Relaxed structures from a DFT study of Si at the (10-11)[1-210] symmetric tilt grain boundary in hcp Ru

They can include metastable forms and reference structures, such as a clean host or a free molecule. Learned potentials proposed many of the starting structures, and made any amorphous part.

A periodic cell (139 Ru and 1 Si atoms), relaxed in r2SCAN with the first 20 atoms held:
140
Lattice="6.7603 -4.8633 0 6.7603 4.8633 0 0 0 28.8611" pbc="T T T"
Ru 6.084 -2.667 0
Ru 8.788 -2.667 0
Ru 2.028 -0.428 0
Ru 4.732 -0.428 0
Ru 7.436 -0.428 0
Ru 10.14 -0.428 0
Ru 12.844 -0.428 0
Ru 4.732 2.196 0
Ru 7.436 2.196 0
Ru 10.14 2.196 0
Ru 7.436 -4.095 1.885
Ru 3.38 0.768 1.885
Ru 6.084 0.768 1.885
Ru 8.788 0.768 1.885
Ru 11.492 0.768 1.885
Ru 7.436 -4.095 26.977
Ru 3.38 0.768 26.977
Ru 6.084 0.768 26.977
Ru 8.788 0.768 26.977
Ru 11.492 0.768 26.977
Ru 4.73 -1.518 2.28
Ru 7.434 -1.517 2.281
Ru 10.139 -1.518 2.28
Ru 6.082 3.344 2.279
Ru 8.787 3.344 2.279
Ru 6.083 -3.009 3.977
Ru 8.788 -3.009 3.977
Ru 4.731 1.854 3.979
Ru 7.435 1.855 3.98
Ru 10.14 1.854 3.979
Ru 0.675 -0.39 4.302
Ru 3.378 -0.392 4.3
Ru 6.083 -0.392 4.299
Ru 8.786 -0.392 4.3
Ru 11.491 -0.392 4.3
Ru 4.73 -1.879 6.024
Ru 7.434 -1.881 6.023
Ru 10.14 -1.879 6.024
Ru 6.083 2.983 6.02
Ru 8.787 2.983 6.021
Ru 6.081 -4.123 6.366
Ru 2.026 0.741 6.366
Ru 4.73 0.742 6.371
Ru 7.433 0.741 6.37
Ru 10.138 0.742 6.37
Ru 3.377 -0.752 8.078
Ru 6.082 -0.754 8.073
Ru 8.787 -0.754 8.072
Ru 11.492 -0.752 8.078
Ru 7.434 4.113 8.073
Ru 4.729 -2.994 8.421
Ru 7.433 -2.997 8.425
Ru 3.377 1.869 8.421
Ru 6.082 1.866 8.418
Ru 8.784 1.866 8.418
Ru 2.021 0.381 10.145
Ru 4.732 0.376 10.136
Ru 7.433 0.379 10.14
Ru 10.136 0.376 10.137
Ru 12.846 0.381 10.145
Ru 3.366 -1.862 10.473
Ru 6.082 -1.868 10.464
Ru 8.783 -1.868 10.464
Ru 4.74 3.001 10.473
Ru 7.433 2.99 10.471
Ru 4.726 -3.362 12.149
Ru 3.381 1.501 12.149
Ru 7.434 -3.356 12.214
Ru 6.081 1.505 12.166
Ru 8.786 1.505 12.165
Ru 2.047 -0.783 12.541
Ru 4.727 -0.773 12.536
Ru 10.138 -0.773 12.537
Ru 6.057 4.081 12.539
Ru 7.432 -0.793 12.568
Ru 3.372 -2.203 14.431
Ru 6.119 -2.217 14.43
Ru 8.747 -2.218 14.43
Si 0.672 0.349 14.431
Ru 3.375 0.412 14.431
Ru 6.061 0.399 14.431
Ru 8.804 0.399 14.431
Ru 11.49 0.412 14.431
Ru 7.433 2.617 14.43
Ru 4.733 2.66 14.431
Ru 2.047 -0.782 16.321
Ru 4.727 -0.774 16.324
Ru 7.432 -0.794 16.293
Ru 10.137 -0.774 16.324
Ru 6.057 4.081 16.322
Ru 7.434 -3.356 16.647
Ru 4.726 -3.361 16.712
Ru 3.381 1.502 16.712
Ru 6.081 1.505 16.696
Ru 8.786 1.505 16.696
Ru 3.366 -1.862 18.388
Ru 6.083 -1.868 18.397
Ru 8.784 -1.867 18.397
Ru 4.74 3.001 18.388
Ru 7.433 2.99 18.391
Ru 2.02 0.381 18.716
Ru 4.732 0.376 18.724
Ru 7.433 0.379 18.721
Ru 10.136 0.376 18.724
Ru 12.846 0.381 18.716
Ru 4.729 -2.995 20.44
Ru 7.433 -2.998 20.436
Ru 3.377 1.868 20.441
Ru 6.082 1.865 20.444
Ru 8.784 1.865 20.444
Ru 3.377 -0.753 20.784
Ru 6.082 -0.754 20.789
Ru 8.787 -0.755 20.789
Ru 11.491 -0.753 20.783
Ru 7.434 4.112 20.789
Ru 6.082 -4.123 22.495
Ru 2.026 0.741 22.494
Ru 4.73 0.741 22.49
Ru 7.434 0.741 22.491
Ru 10.138 0.742 22.491
Ru 4.731 -1.879 22.837
Ru 7.435 -1.881 22.839
Ru 10.14 -1.879 22.837
Ru 6.084 2.984 22.841
Ru 8.787 2.984 22.841
Ru 0.675 -0.39 24.56
Ru 3.379 -0.391 24.562
Ru 6.083 -0.392 24.562
Ru 8.787 -0.392 24.562
Ru 11.491 -0.391 24.562
Ru 6.082 -3.009 24.884
Ru 8.788 -3.01 24.884
Ru 4.732 1.854 24.882
Ru 7.435 1.855 24.882
Ru 10.139 1.854 24.882
Ru 4.731 -1.519 26.582
Ru 7.435 -1.518 26.581
Ru 10.139 -1.519 26.582
Ru 6.082 3.344 26.583
Ru 8.787 3.343 26.583

A periodic cell (139 Ru and 1 Si atoms), relaxed in r2SCAN with the first 20 atoms held:
140
Lattice="6.7603 -4.8633 0 6.7603 4.8633 0 0 0 28.8611" pbc="T T T"
Ru 6.084 -2.667 0
Ru 8.788 -2.667 0
Ru 2.028 -0.428 0
Ru 4.732 -0.428 0
Ru 7.436 -0.428 0
Ru 10.14 -0.428 0
Ru 12.844 -0.428 0
Ru 4.732 2.196 0
Ru 7.436 2.196 0
Ru 10.14 2.196 0
Ru 7.436 -4.095 1.885
Ru 3.38 0.768 1.885
Ru 6.084 0.768 1.885
Ru 8.788 0.768 1.885
Ru 11.492 0.768 1.885
Ru 7.436 -4.095 26.977
Ru 3.38 0.768 26.977
Ru 6.084 0.768 26.977
Ru 8.788 0.768 26.977
Ru 11.492 0.768 26.977
Ru 4.73 -1.518 2.278
Ru 7.435 -1.52 2.279
Ru 10.138 -1.518 2.279
Ru 6.083 3.345 2.278
Ru 8.787 3.345 2.279
Ru 6.084 -3.011 3.974
Ru 8.787 -3.012 3.975
Ru 4.732 1.853 3.979
Ru 7.436 1.853 3.979
Ru 10.139 1.853 3.978
Ru 0.675 -0.395 4.297
Ru 3.378 -0.393 4.298
Ru 6.083 -0.395 4.3
Ru 8.787 -0.395 4.3
Ru 11.491 -0.392 4.298
Ru 4.729 -1.882 6.019
Ru 7.435 -1.886 6.024
Ru 10.141 -1.882 6.019
Ru 6.081 2.982 6.016
Ru 8.788 2.982 6.016
Ru 6.08 -4.122 6.363
Ru 2.027 0.742 6.363
Ru 4.728 0.737 6.365
Ru 7.433 0.732 6.37
Ru 10.139 0.737 6.365
Ru 3.371 -0.75 8.083
Ru 6.082 -0.754 8.065
Ru 8.786 -0.754 8.064
Ru 11.497 -0.75 8.082
Ru 7.434 4.098 8.076
Ru 4.731 -2.998 8.414
Ru 7.433 -3 8.415
Ru 3.375 1.865 8.414
Ru 6.081 1.86 8.416
Ru 8.785 1.859 8.417
Ru 2.016 0.361 10.125
Ru 4.723 0.38 10.134
Ru 7.432 0.353 10.147
Ru 10.144 0.38 10.135
Ru 12.85 0.361 10.125
Ru 3.376 -1.88 10.461
Ru 6.084 -1.867 10.456
Ru 8.782 -1.865 10.455
Ru 4.729 2.983 10.461
Ru 7.433 2.981 10.456
Si 7.433 -3.359 12.101
Ru 4.728 -3.352 12.173
Ru 3.379 1.512 12.174
Ru 6.069 1.49 12.151
Ru 8.797 1.49 12.151
Ru 2.034 -0.816 12.545
Ru 4.728 -0.778 12.545
Ru 7.432 -0.794 12.54
Ru 10.136 -0.778 12.545
Ru 6.07 4.048 12.546
Ru 3.381 -2.211 14.445
Ru 3.375 0.409 14.427
Ru 6.084 0.419 14.433
Ru 8.78 0.418 14.432
Ru 11.489 0.409 14.428
Ru 0.672 0.459 14.358
Ru 4.722 2.652 14.445
Ru 7.432 2.68 14.384
Ru 6.055 -2.185 14.475
Ru 8.809 -2.185 14.475
Ru 2.012 -0.755 16.307
Ru 4.729 -0.782 16.308
Ru 7.432 -0.763 16.321
Ru 10.135 -0.781 16.308
Ru 6.092 4.109 16.307
Ru 4.73 -3.359 16.705
Ru 7.433 -3.344 16.69
Ru 3.378 1.504 16.705
Ru 6.082 1.524 16.709
Ru 8.786 1.524 16.708
Ru 3.376 -1.858 18.397
Ru 6.081 -1.861 18.404
Ru 8.785 -1.861 18.404
Ru 4.73 3.006 18.397
Ru 7.433 3.004 18.403
Ru 2.022 0.385 18.726
Ru 4.732 0.388 18.721
Ru 7.433 0.385 18.727
Ru 10.134 0.388 18.721
Ru 12.844 0.385 18.726
Ru 4.729 -2.992 20.443
Ru 7.433 -2.99 20.446
Ru 3.377 1.871 20.443
Ru 6.081 1.874 20.445
Ru 8.785 1.874 20.445
Ru 3.378 -0.748 20.789
Ru 6.081 -0.747 20.793
Ru 8.787 -0.747 20.793
Ru 11.49 -0.748 20.789
Ru 7.434 4.114 20.791
Ru 6.082 -4.116 22.495
Ru 2.026 0.747 22.495
Ru 4.73 0.746 22.495
Ru 7.434 0.746 22.496
Ru 10.138 0.745 22.496
Ru 4.731 -1.874 22.842
Ru 7.435 -1.875 22.843
Ru 10.139 -1.875 22.842
Ru 6.083 2.99 22.843
Ru 8.788 2.99 22.842
Ru 0.675 -0.388 24.564
Ru 3.379 -0.389 24.564
Ru 6.083 -0.388 24.564
Ru 8.787 -0.388 24.564
Ru 11.491 -0.389 24.564
Ru 6.083 -3.006 24.884
Ru 8.788 -3.007 24.884
Ru 4.731 1.857 24.885
Ru 7.435 1.858 24.885
Ru 10.139 1.857 24.885
Ru 4.731 -1.518 26.583
Ru 7.435 -1.518 26.583
Ru 10.139 -1.518 26.584
Ru 6.083 3.346 26.583
Ru 8.787 3.346 26.583

A periodic cell (139 Ru and 1 Si atoms), relaxed in r2SCAN with the first 20 atoms held:
140
Lattice="6.7603 -4.8633 0 6.7603 4.8633 0 0 0 28.8611" pbc="T T T"
Ru 6.084 -2.667 0
Ru 8.788 -2.667 0
Ru 2.028 -0.428 0
Ru 4.732 -0.428 0
Ru 7.436 -0.428 0
Ru 10.14 -0.428 0
Ru 12.844 -0.428 0
Ru 4.732 2.196 0
Ru 7.436 2.196 0
Ru 10.14 2.196 0
Ru 7.436 -4.095 1.885
Ru 3.38 0.768 1.885
Ru 6.084 0.768 1.885
Ru 8.788 0.768 1.885
Ru 11.492 0.768 1.885
Ru 7.436 -4.095 26.977
Ru 3.38 0.768 26.977
Ru 6.084 0.768 26.977
Ru 8.788 0.768 26.977
Ru 11.492 0.768 26.977
Ru 4.73 -1.517 2.279
Ru 7.435 -1.516 2.281
Ru 10.139 -1.517 2.279
Ru 6.082 3.346 2.279
Ru 8.787 3.346 2.279
Ru 6.083 -3.005 3.976
Ru 8.789 -3.006 3.977
Ru 4.732 1.857 3.979
Ru 7.436 1.857 3.98
Ru 10.139 1.858 3.979
Ru 0.675 -0.387 4.3
Ru 3.379 -0.388 4.3
Ru 6.083 -0.388 4.298
Ru 8.787 -0.389 4.298
Ru 11.491 -0.388 4.3
Ru 4.731 -1.875 6.023
Ru 7.435 -1.872 6.02
Ru 10.139 -1.875 6.023
Ru 6.081 2.989 6.018
Ru 8.789 2.988 6.018
Ru 6.084 -4.116 6.364
Ru 2.024 0.747 6.364
Ru 4.728 0.746 6.367
Ru 7.434 0.744 6.371
Ru 10.141 0.746 6.367
Ru 3.376 -0.751 8.073
Ru 11.494 -0.75 8.073
Ru 6.082 -0.747 8.07
Ru 8.787 -0.747 8.07
Ru 7.434 4.112 8.073
Ru 4.736 -2.983 8.426
Ru 7.434 -2.999 8.422
Ru 3.371 1.88 8.426
Ru 6.083 1.873 8.414
Ru 8.785 1.873 8.414
Ru 2.021 0.385 10.136
Ru 4.728 0.386 10.136
Ru 10.139 0.385 10.136
Ru 12.847 0.385 10.136
Ru 7.434 0.394 10.16
Ru 3.381 -1.86 10.453
Ru 6.067 -1.861 10.465
Ru 8.801 -1.86 10.465
Ru 4.726 3.003 10.452
Ru 7.434 2.992 10.467
Ru 6.081 1.515 12.14
Ru 8.788 1.515 12.139
Ru 4.722 -3.365 12.151
Ru 7.434 -3.354 12.191
Ru 3.386 1.499 12.151
Ru 2.042 -0.783 12.546
Ru 4.72 -0.799 12.538
Si 7.434 -0.846 12.517
Ru 10.145 -0.8 12.538
Ru 6.063 4.08 12.546
Ru 3.371 -2.219 14.433
Ru 0.673 0.397 14.437
Ru 3.386 0.397 14.425
Ru 6.122 0.389 14.398
Ru 8.743 0.389 14.399
Ru 11.48 0.398 14.425
Ru 4.736 2.644 14.431
Ru 7.433 2.651 14.444
Ru 6.087 -2.244 14.468
Ru 8.78 -2.244 14.469
Ru 2.027 -0.785 16.317
Ru 4.731 -0.77 16.31
Ru 7.431 -0.802 16.311
Ru 10.134 -0.769 16.31
Ru 6.077 4.079 16.317
Ru 4.734 -3.351 16.688
Ru 7.434 -3.368 16.707
Ru 3.372 1.513 16.688
Ru 6.082 1.498 16.689
Ru 8.785 1.498 16.689
Ru 3.379 -1.873 18.399
Ru 6.079 -1.87 18.407
Ru 8.787 -1.871 18.407
Ru 4.727 2.99 18.399
Ru 7.433 2.978 18.39
Ru 2.026 0.371 18.727
Ru 4.728 0.374 18.722
Ru 7.433 0.371 18.718
Ru 10.138 0.374 18.722
Ru 12.84 0.371 18.727
Ru 4.73 -3.001 20.443
Ru 7.433 -3.002 20.444
Ru 3.376 1.862 20.443
Ru 6.08 1.86 20.442
Ru 8.786 1.86 20.442
Ru 3.377 -0.758 20.789
Ru 6.082 -0.757 20.792
Ru 8.786 -0.758 20.792
Ru 11.491 -0.758 20.788
Ru 7.434 4.105 20.785
Ru 6.082 -4.125 22.494
Ru 2.025 0.738 22.494
Ru 4.73 0.738 22.495
Ru 7.434 0.738 22.494
Ru 10.138 0.739 22.495
Ru 4.731 -1.882 22.842
Ru 7.435 -1.882 22.84
Ru 10.139 -1.882 22.842
Ru 6.083 2.981 22.841
Ru 8.787 2.981 22.841
Ru 0.675 -0.393 24.563
Ru 3.379 -0.393 24.563
Ru 6.083 -0.393 24.563
Ru 8.787 -0.393 24.563
Ru 11.491 -0.393 24.563
Ru 6.083 -3.011 24.884
Ru 8.787 -3.011 24.885
Ru 4.731 1.853 24.884
Ru 7.435 1.853 24.884
Ru 10.139 1.853 24.884
Ru 4.73 -1.52 26.583
Ru 7.434 -1.52 26.583
Ru 10.139 -1.52 26.583
Ru 6.083 3.344 26.583
Ru 8.787 3.344 26.583

A periodic cell (139 Ru and 1 Si atoms), relaxed in r2SCAN with the first 20 atoms held:
140
Lattice="6.7603 -4.8633 0 6.7603 4.8633 0 0 0 28.8611" pbc="T T T"
Ru 6.084 -2.667 0
Ru 8.788 -2.667 0
Ru 2.028 -0.428 0
Ru 4.732 -0.428 0
Ru 7.436 -0.428 0
Ru 10.14 -0.428 0
Ru 12.844 -0.428 0
Ru 4.732 2.196 0
Ru 7.436 2.196 0
Ru 10.14 2.196 0
Ru 7.436 -4.095 1.885
Ru 3.38 0.768 1.885
Ru 6.084 0.768 1.885
Ru 8.788 0.768 1.885
Ru 11.492 0.768 1.885
Ru 7.436 -4.095 26.977
Ru 3.38 0.768 26.977
Ru 6.084 0.768 26.977
Ru 8.788 0.768 26.977
Ru 11.492 0.768 26.977
Ru 4.731 -1.518 2.277
Ru 7.434 -1.518 2.277
Ru 10.138 -1.518 2.276
Ru 6.083 3.345 2.277
Ru 8.787 3.346 2.276
Ru 6.083 -3.008 3.976
Ru 8.788 -3.009 3.973
Ru 4.731 1.855 3.973
Ru 7.436 1.855 3.973
Ru 10.14 1.855 3.973
Ru 0.674 -0.391 4.296
Ru 3.379 -0.391 4.295
Ru 6.083 -0.391 4.295
Ru 8.787 -0.391 4.295
Ru 11.492 -0.391 4.296
Ru 4.731 -1.879 6.013
Ru 7.435 -1.879 6.013
Ru 10.14 -1.879 6.015
Ru 6.083 2.984 6.017
Ru 8.786 2.984 6.015
Ru 6.082 -4.123 6.362
Ru 2.026 0.742 6.36
Ru 4.731 0.742 6.361
Ru 7.433 0.742 6.361
Ru 10.138 0.742 6.359
Ru 3.378 -0.75 8.061
Ru 6.083 -0.757 8.069
Ru 8.788 -0.75 8.061
Ru 11.487 -0.751 8.062
Ru 7.438 4.112 8.062
Ru 4.727 -2.992 8.408
Ru 7.437 -2.992 8.407
Ru 3.376 1.869 8.41
Ru 6.082 1.863 8.417
Ru 8.787 1.869 8.41
Ru 2.021 0.389 10.14
Ru 4.727 0.378 10.128
Ru 7.436 0.379 10.127
Ru 10.142 0.39 10.14
Ru 12.842 0.37 10.128
Ru 3.369 -1.861 10.448
Ru 6.081 -1.865 10.444
Ru 8.794 -1.862 10.448
Ru 4.728 2.994 10.452
Ru 7.435 2.993 10.452
Ru 4.73 -3.367 12.121
Ru 7.435 -3.366 12.121
Ru 6.082 1.491 12.147
Ru 3.378 1.515 12.16
Ru 8.786 1.515 12.159
Ru 4.737 -0.774 12.527
Ru 7.426 -0.773 12.527
Ru 6.081 4.078 12.537
Ru 2.024 -0.779 12.556
Ru 10.138 -0.779 12.556
Ru 3.369 -2.21 14.431
Si 6.08 -2.194 14.427
Ru 8.794 -2.211 14.431
Ru 0.636 0.443 14.431
Ru 3.382 0.404 14.43
Ru 6.081 0.419 14.431
Ru 8.779 0.405 14.431
Ru 11.525 0.442 14.431
Ru 4.706 2.656 14.431
Ru 7.456 2.657 14.431
Ru 2.023 -0.779 16.305
Ru 4.735 -0.773 16.335
Ru 7.425 -0.774 16.335
Ru 10.137 -0.779 16.305
Ru 6.08 4.078 16.324
Ru 4.729 -3.366 16.741
Ru 7.434 -3.366 16.74
Ru 3.377 1.516 16.701
Ru 6.082 1.491 16.714
Ru 8.785 1.515 16.702
Ru 3.368 -1.862 18.413
Ru 6.081 -1.865 18.417
Ru 8.794 -1.862 18.413
Ru 4.727 2.994 18.409
Ru 7.434 2.994 18.41
Ru 2.021 0.388 18.721
Ru 4.727 0.378 18.733
Ru 7.436 0.378 18.734
Ru 10.141 0.389 18.721
Ru 12.842 0.37 18.734
Ru 6.081 1.861 20.444
Ru 4.726 -2.993 20.454
Ru 7.436 -2.993 20.454
Ru 3.376 1.867 20.451
Ru 8.787 1.868 20.451
Ru 3.377 -0.751 20.8
Ru 6.082 -0.758 20.793
Ru 8.787 -0.751 20.8
Ru 11.487 -0.752 20.8
Ru 7.437 4.112 20.8
Ru 6.082 -4.123 22.499
Ru 2.026 0.743 22.502
Ru 4.731 0.743 22.5
Ru 7.434 0.743 22.5
Ru 10.138 0.742 22.502
Ru 4.731 -1.879 22.848
Ru 7.435 -1.879 22.849
Ru 10.14 -1.879 22.846
Ru 6.083 2.985 22.845
Ru 8.787 2.985 22.846
Ru 0.674 -0.392 24.566
Ru 3.379 -0.391 24.567
Ru 6.083 -0.391 24.567
Ru 8.787 -0.391 24.567
Ru 11.492 -0.391 24.566
Ru 6.083 -3.008 24.886
Ru 8.787 -3.009 24.889
Ru 4.731 1.855 24.888
Ru 7.435 1.855 24.888
Ru 10.14 1.854 24.889
Ru 4.731 -1.519 26.585
Ru 7.434 -1.519 26.585
Ru 10.138 -1.519 26.585
Ru 6.083 3.344 26.585
Ru 8.787 3.344 26.585

A periodic cell (140 Ru and 1 Si atoms), relaxed in r2SCAN with the first 20 atoms held:
141
Lattice="6.7603 -4.8633 0 6.7603 4.8633 0 0 0 28.8611" pbc="T T T"
Ru 6.084 -2.667 0
Ru 8.788 -2.667 0
Ru 2.028 -0.428 0
Ru 4.732 -0.428 0
Ru 7.436 -0.428 0
Ru 10.14 -0.428 0
Ru 12.844 -0.428 0
Ru 4.732 2.196 0
Ru 7.436 2.196 0
Ru 10.14 2.196 0
Ru 7.436 -4.095 1.885
Ru 3.38 0.768 1.885
Ru 6.084 0.768 1.885
Ru 8.788 0.768 1.885
Ru 11.492 0.768 1.885
Ru 7.436 -4.095 26.977
Ru 3.38 0.768 26.977
Ru 6.084 0.768 26.977
Ru 8.788 0.768 26.977
Ru 11.492 0.768 26.977
Ru 4.73 -1.517 2.264
Ru 7.435 -1.518 2.264
Ru 10.139 -1.517 2.264
Ru 6.082 3.344 2.264
Ru 8.787 3.345 2.264
Ru 6.084 -3.006 3.952
Ru 8.788 -3.006 3.952
Ru 4.732 1.857 3.954
Ru 7.436 1.857 3.953
Ru 10.14 1.857 3.954
Ru 0.675 -0.39 4.276
Ru 3.377 -0.39 4.275
Ru 6.083 -0.388 4.275
Ru 8.787 -0.388 4.275
Ru 11.493 -0.389 4.275
Ru 4.731 -1.875 5.979
Ru 7.435 -1.875 5.98
Ru 10.139 -1.875 5.979
Ru 6.085 2.985 5.985
Ru 8.785 2.985 5.985
Ru 6.086 -4.115 6.324
Ru 2.023 0.748 6.324
Ru 4.73 0.746 6.327
Ru 7.434 0.741 6.329
Ru 10.139 0.746 6.328
Ru 3.375 -0.748 8.011
Ru 6.083 -0.747 8.026
Ru 8.787 -0.747 8.026
Ru 11.495 -0.747 8.011
Ru 7.435 4.122 8.025
Ru 4.736 -2.988 8.357
Ru 7.434 -2.976 8.367
Ru 3.371 1.875 8.357
Ru 6.085 1.873 8.371
Ru 8.783 1.873 8.372
Ru 2.027 0.391 10.063
Ru 4.709 0.373 10.051
Ru 7.434 0.371 10.082
Ru 10.16 0.372 10.052
Ru 12.841 0.391 10.062
Ru 3.383 -1.867 10.377
Ru 6.083 -1.866 10.415
Ru 8.785 -1.865 10.416
Ru 4.725 2.997 10.377
Ru 7.433 3.005 10.402
Ru 5.989 1.439 12.046
Ru 8.879 1.44 12.046
Ru 4.704 -3.314 12.126
Ru 7.434 -3.345 12.132
Ru 3.405 1.548 12.125
Ru 2.144 -0.68 12.383
Ru 5.961 4.183 12.383
Ru 4.726 -0.76 12.532
Ru 7.433 -0.776 12.523
Ru 10.14 -0.76 12.532
Ru 7.433 2.665 13.586
Ru 3.361 -2.213 14.405
Ru 6.093 -2.239 14.429
Ru 8.772 -2.239 14.429
Ru 0.671 0.326 14.416
Ru 3.375 0.401 14.431
Ru 6.096 0.425 14.423
Ru 8.769 0.425 14.423
Ru 11.49 0.4 14.43
Ru 4.743 2.652 14.407
Si 7.432 2.597 15.689
Ru 4.72 -0.813 16.301
Ru 7.432 -0.814 16.319
Ru 10.143 -0.813 16.302
Ru 2.13 -0.678 16.456
Ru 5.973 4.185 16.456
Ru 7.433 -3.363 16.701
Ru 4.702 -3.325 16.729
Ru 3.404 1.538 16.73
Ru 5.987 1.368 16.866
Ru 8.878 1.369 16.866
Ru 6.079 -1.884 18.441
Ru 8.785 -1.884 18.441
Ru 3.378 -1.884 18.475
Ru 4.728 2.98 18.476
Ru 7.433 2.997 18.462
Ru 7.433 0.342 18.788
Ru 2.03 0.377 18.8
Ru 4.695 0.352 18.824
Ru 10.171 0.352 18.823
Ru 12.836 0.376 18.8
Ru 4.737 -3.002 20.504
Ru 7.433 -2.998 20.489
Ru 3.369 1.861 20.504
Ru 6.081 1.859 20.493
Ru 8.784 1.859 20.493
Ru 3.375 -0.76 20.847
Ru 6.081 -0.765 20.842
Ru 8.786 -0.765 20.842
Ru 11.492 -0.759 20.848
Ru 7.434 4.102 20.832
Ru 6.085 -4.127 22.534
Ru 2.023 0.736 22.534
Ru 4.729 0.736 22.535
Ru 7.434 0.731 22.533
Ru 10.139 0.736 22.535
Ru 4.73 -1.884 22.882
Ru 7.435 -1.883 22.881
Ru 10.14 -1.884 22.882
Ru 6.086 2.973 22.878
Ru 8.783 2.973 22.879
Ru 0.675 -0.398 24.587
Ru 3.377 -0.396 24.587
Ru 6.083 -0.396 24.586
Ru 8.787 -0.396 24.586
Ru 11.493 -0.396 24.587
Ru 6.084 -3.013 24.91
Ru 8.787 -3.013 24.909
Ru 7.435 1.85 24.907
Ru 4.731 1.851 24.909
Ru 10.14 1.851 24.909
Ru 4.73 -1.521 26.598
Ru 7.435 -1.523 26.599
Ru 10.139 -1.521 26.598
Ru 6.083 3.342 26.598
Ru 8.786 3.342 26.598

A slab (140 Ru and 1 Si atoms), relaxed in r2SCAN with the first 20 atoms held:
141
Lattice="6.7603 -4.8633 0 6.7603 4.8633 0 0 0 39.89" pbc="T T F"
Ru 7.432 -4.081 17.035
Ru 3.376 0.782 17.035
Ru 6.08 0.782 17.035
Ru 8.784 0.782 17.035
Ru 11.488 0.782 17.035
Ru 6.08 -2.662 18.92
Ru 8.784 -2.662 18.92
Ru 2.024 -0.418 18.92
Ru 4.728 -0.418 18.92
Ru 7.432 -0.418 18.92
Ru 10.136 -0.418 18.92
Ru 12.84 -0.418 18.92
Ru 4.728 2.201 18.92
Ru 7.432 2.201 18.92
Ru 10.136 2.201 18.92
Ru 7.432 -4.086 20.806
Ru 3.376 0.777 20.806
Ru 6.08 0.777 20.806
Ru 8.784 0.777 20.806
Ru 11.488 0.777 20.806
Si 6.08 -2.161 5.24
Ru 2.034 -0.72 6.509
Ru 4.666 -0.681 6.456
Ru 7.493 -0.682 6.456
Ru 10.125 -0.72 6.509
Ru 6.079 4.09 6.489
Ru 7.448 -3.421 6.738
Ru 11.471 1.445 6.739
Ru 3.379 1.516 6.791
Ru 6.079 1.501 6.79
Ru 8.78 1.516 6.791
Ru 3.395 -1.833 8.436
Ru 6.079 -1.834 8.414
Ru 8.763 -1.833 8.436
Ru 4.721 3.025 8.45
Ru 7.436 3.026 8.45
Ru 12.839 0.389 8.748
Ru 2.034 0.396 8.787
Ru 4.727 0.411 8.786
Ru 7.429 0.411 8.786
Ru 10.123 0.396 8.787
Ru 4.73 -2.987 10.501
Ru 7.428 -2.987 10.501
Ru 3.379 1.883 10.52
Ru 6.079 1.88 10.517
Ru 8.779 1.884 10.52
Ru 6.08 -0.743 10.843
Ru 3.373 -0.737 10.852
Ru 8.787 -0.737 10.852
Ru 11.492 -0.738 10.857
Ru 7.427 4.125 10.857
Ru 6.079 -4.105 12.556
Ru 2.024 0.758 12.553
Ru 4.728 0.753 12.552
Ru 7.431 0.753 12.552
Ru 10.136 0.757 12.553
Ru 4.73 -1.866 12.901
Ru 7.43 -1.866 12.901
Ru 10.135 -1.863 12.905
Ru 6.08 3 12.909
Ru 8.784 3.001 12.905
Ru 0.672 -0.379 14.626
Ru 3.377 -0.38 14.624
Ru 6.08 -0.382 14.625
Ru 8.782 -0.38 14.624
Ru 11.488 -0.378 14.626
Ru 6.08 -2.997 14.943
Ru 8.784 -2.996 14.941
Ru 4.728 1.867 14.943
Ru 7.431 1.867 14.943
Ru 10.136 1.868 14.941
Ru 4.727 -1.507 16.641
Ru 7.432 -1.507 16.641
Ru 10.136 -1.507 16.641
Ru 6.079 3.356 16.643
Ru 8.783 3.357 16.641
Ru 4.727 -1.509 21.198
Ru 7.432 -1.509 21.198
Ru 10.136 -1.509 21.198
Ru 6.08 3.355 21.198
Ru 8.784 3.354 21.198
Ru 6.08 -2.999 22.897
Ru 8.784 -2.999 22.897
Ru 4.728 1.865 22.897
Ru 7.432 1.865 22.897
Ru 10.136 1.865 22.897
Ru 0.672 -0.382 23.218
Ru 3.376 -0.382 23.218
Ru 6.08 -0.382 23.218
Ru 8.784 -0.382 23.218
Ru 11.488 -0.382 23.218
Ru 4.728 -1.869 24.939
Ru 7.432 -1.869 24.939
Ru 10.136 -1.869 24.939
Ru 6.08 2.994 24.939
Ru 8.784 2.995 24.939
Ru 6.08 -4.112 25.283
Ru 2.023 0.751 25.283
Ru 4.727 0.751 25.283
Ru 7.432 0.751 25.283
Ru 10.136 0.751 25.283
Ru 3.376 -0.74 26.991
Ru 6.08 -0.74 26.991
Ru 8.784 -0.74 26.991
Ru 11.488 -0.74 26.991
Ru 7.432 4.123 26.991
Ru 4.728 -2.986 27.336
Ru 7.432 -2.986 27.336
Ru 3.376 1.877 27.336
Ru 6.08 1.877 27.336
Ru 8.784 1.877 27.336
Ru 2.024 0.384 29.039
Ru 4.728 0.384 29.039
Ru 7.432 0.384 29.039
Ru 10.136 0.383 29.039
Ru 12.84 0.383 29.039
Ru 3.375 -1.86 29.38
Ru 6.079 -1.86 29.38
Ru 8.783 -1.86 29.38
Ru 4.727 3.003 29.38
Ru 7.431 3.003 29.38
Ru 4.726 -3.341 31.128
Ru 7.43 -3.341 31.128
Ru 3.374 1.522 31.128
Ru 6.078 1.522 31.128
Ru 8.782 1.522 31.128
Ru 2.023 -0.715 31.453
Ru 4.727 -0.715 31.453
Ru 7.431 -0.715 31.453
Ru 10.135 -0.715 31.453
Ru 6.079 4.148 31.453
Ru 3.375 -2.251 33.11
Ru 6.079 -2.251 33.11
Ru 8.783 -2.251 33.11
Ru 4.727 2.613 33.11
Ru 7.431 2.613 33.11
Ru 0.672 0.406 33.39
Ru 3.376 0.406 33.39
Ru 6.08 0.406 33.39
Ru 8.784 0.406 33.39
Ru 11.488 0.406 33.39
